Relaxed surfaces of ScInP2O8 (I-4m2)

Miller indices refer to the conventional cell with roughly a = 6.7 Å, c = 5.8 Å. A slab's termination, or an adsorbate's site, needn't be the most stable one. Unless it was free, the lattice is the bulk crystal's, which may come from another functional.

A (100) slab (4 In, 32 O, 8 P and 4 Sc atoms), relaxed in r2SCAN:
48
Lattice="5.8476 0 0 0 6.6417 0 0 0 27.2676" pbc="T T F"
O 0.437 0 7.475
O 1.052 3.321 7.471
O 4.803 2.165 8.539
O 4.803 4.477 8.539
P 1.469 0 8.589
O 2.487 1.183 8.557
P 5.846 3.321 8.556
O 2.487 5.459 8.557
In 4.469 0 8.702
Sc 2.825 3.321 8.716
O 0.918 3.321 9.827
O 0.592 0 9.883
O 3.923 0 10.805
O 3.398 3.321 10.771
Sc 0.02 0 11.974
P 2.93 0 11.984
O 1.941 1.179 11.991
O 5.338 2.117 11.967
In 1.441 3.321 11.968
P 4.375 3.321 11.972
O 5.338 4.525 11.967
O 1.941 5.463 11.991
O 3.924 0 13.156
O 3.415 3.321 13.175
O 0.491 0 14.093
O 1 3.321 14.111
P 1.452 0 15.295
In 4.364 0 15.299
O 2.414 1.204 15.3
O 4.865 2.142 15.276
P 0.006 3.321 15.284
Sc 2.943 3.321 15.294
O 4.865 4.5 15.276
O 2.414 5.437 15.3
O 0.474 0 16.496
O 0.999 3.321 16.463
O 3.842 0 17.441
O 3.516 3.321 17.384
Sc 5.749 0 18.552
In 1.545 3.321 18.565
P 2.922 0 18.712
O 1.879 1.156 18.729
O 5.411 2.138 18.711
P 4.393 3.321 18.679
O 5.411 4.504 18.711
O 1.879 5.486 18.729
O 3.976 0 19.797
O 3.361 3.321 19.793

A (101) slab (3 In, 24 O, 6 P and 3 Sc atoms), relaxed in r2SCAN with the first 12 atoms held:
36
Lattice="5.5321 0 0 -1.5453 5.3119 0 0 0 26.9695" pbc="T T F"
In -1.221 5.068 11.839
O 1.86 1.286 12.191
O 3.272 3.167 12.191
O 0.536 3.75 12.514
O 4.321 0.909 12.904
P 3.091 1.833 12.936
P 0.324 3.909 14.033
O -0.908 4.834 14.103
O 2.909 1.969 14.458
O 0.113 2.564 14.758
O 1.557 4.487 14.758
Sc 4.636 0.673 15.131
O 1.82 0.176 7.594
O 4.326 3.515 7.594
In 2.836 2.024 7.746
O 4.509 0.768 8.203
O 1.246 3.217 8.298
P -0.017 4.165 8.307
P 4.328 0.904 9.702
O 3.084 1.838 9.866
O -0.17 4.28 9.864
O 0.031 1.488 10.424
O 2.566 4.867 10.424
Sc 1.503 3.024 10.741
In 1.922 2.71 16.231
O 0.797 0.874 16.544
O 3.371 4.302 16.544
O 3.565 1.476 17.073
O 0.318 3.913 17.17
P -0.936 4.854 17.296
P 3.414 1.59 18.643
O 2.159 2.532 18.762
O -1.079 4.962 18.789
Sc 0.561 3.731 19.192
O 3.12 0.232 19.283
O 4.635 2.252 19.283

A (310) slab (5 In, 40 O, 10 P and 5 Sc atoms), relaxed in r2SCAN with the first 25 atoms held:
60
Lattice="5.8476 0 0 -2.9238 10.5014 0 0 0 26.6075" pbc="T T F"
O 2.428 4.291 11.336
P 1.462 3.15 11.716
In 4.386 3.15 11.716
O -1.931 10.13 11.651
O 0.993 6.673 11.781
O 2.428 2.01 12.096
O 4.855 1.115 12.394
O 3.42 6.971 12.675
P 0 0 12.766
Sc 2.924 0 12.766
O 0.496 3.531 12.857
O 1.931 9.386 13.138
O -0.496 8.492 13.436
O 3.916 3.829 13.751
P -1.462 7.351 13.816
In 1.462 7.351 13.816
O 0.993 0.372 13.881
O -0.496 6.21 14.196
O 1.931 5.316 14.494
O 3.42 0.67 14.776
Sc 0 4.201 14.866
P 2.924 4.201 14.866
O 3.42 7.731 14.957
O 1.931 3.085 15.238
O -0.496 2.191 15.536
O 4.107 1.854 7.457
O 1.854 3.081 8.068
P 2.978 2.115 8.462
O 0.519 9.023 8.484
Sc 0.051 2.005 8.671
O 2.027 0.905 8.845
O 5.481 0.006 9.14
P 1.529 9.395 9.55
O 1.076 5.913 9.551
O 3.908 2.531 9.672
In -1.3 9.441 9.662
O 2.554 8.275 9.902
O -0.998 7.358 10.222
O 0.502 2.741 10.58
P 0.042 6.264 10.596
Sc 2.862 6.319 10.724
O 0.645 9.811 10.771
O -1 5.161 10.948
O 0.848 8.083 15.846
In 1.497 1.038 15.875
P 4.34 1.089 15.962
O 3.916 4.595 15.977
O 2.433 10.482 16.373
O -1.123 9.563 16.727
O 0.542 4.774 16.871
Sc 2.736 8.414 16.906
O 3.341 1.476 17.039
P -0.065 8.473 17.061
O -1.102 7.373 17.458
O 2.276 6.502 17.69
In 4.348 5.326 17.949
P 1.416 5.251 18.087
O 0.976 8.847 18.089
O 2.552 4.307 18.549
O 0.296 5.46 19.133

A (110) slab (3 In, 24 O, 6 P and 3 Sc atoms), relaxed in r2SCAN with the first 12 atoms held:
36
Lattice="5.5321 0 0 -2.4416 4.9642 0 0 0 28.3227" pbc="T T F"
O 0.315 2.079 12.146
O 2.776 2.885 12.146
Sc 0 0 12.978
P 1.545 2.482 12.978
O 1.727 1.2 13.809
O 1.364 3.764 13.809
O 4.523 1.213 14.476
O -1.432 3.752 14.476
In 2.766 0 15.326
P -1.221 2.482 15.326
O 3.079 2.111 16.176
O 0.012 2.853 16.176
O 1.178 0.597 7.385
O 1.913 4.367 7.385
P 0 0 8.167
Sc 1.545 2.482 8.398
O -0.298 1.284 9.045
O 3.389 3.681 9.045
O 2.517 1.269 9.806
O 0.573 3.695 9.806
P 2.766 0 10.649
In -1.221 2.482 10.614
O 3.994 0.385 11.491
O -0.904 4.579 11.491
O 1.224 0.418 16.83
O 1.867 4.546 16.83
P 0 0 17.657
Sc 1.545 2.482 17.684
O -0.224 1.284 18.477
O 3.314 3.68 18.477
O 2.406 1.25 19.225
O 0.685 3.714 19.225
In -1.221 2.482 19.953
P 2.766 0 20.103
O 3.92 0.608 20.939
O -0.83 4.356 20.939
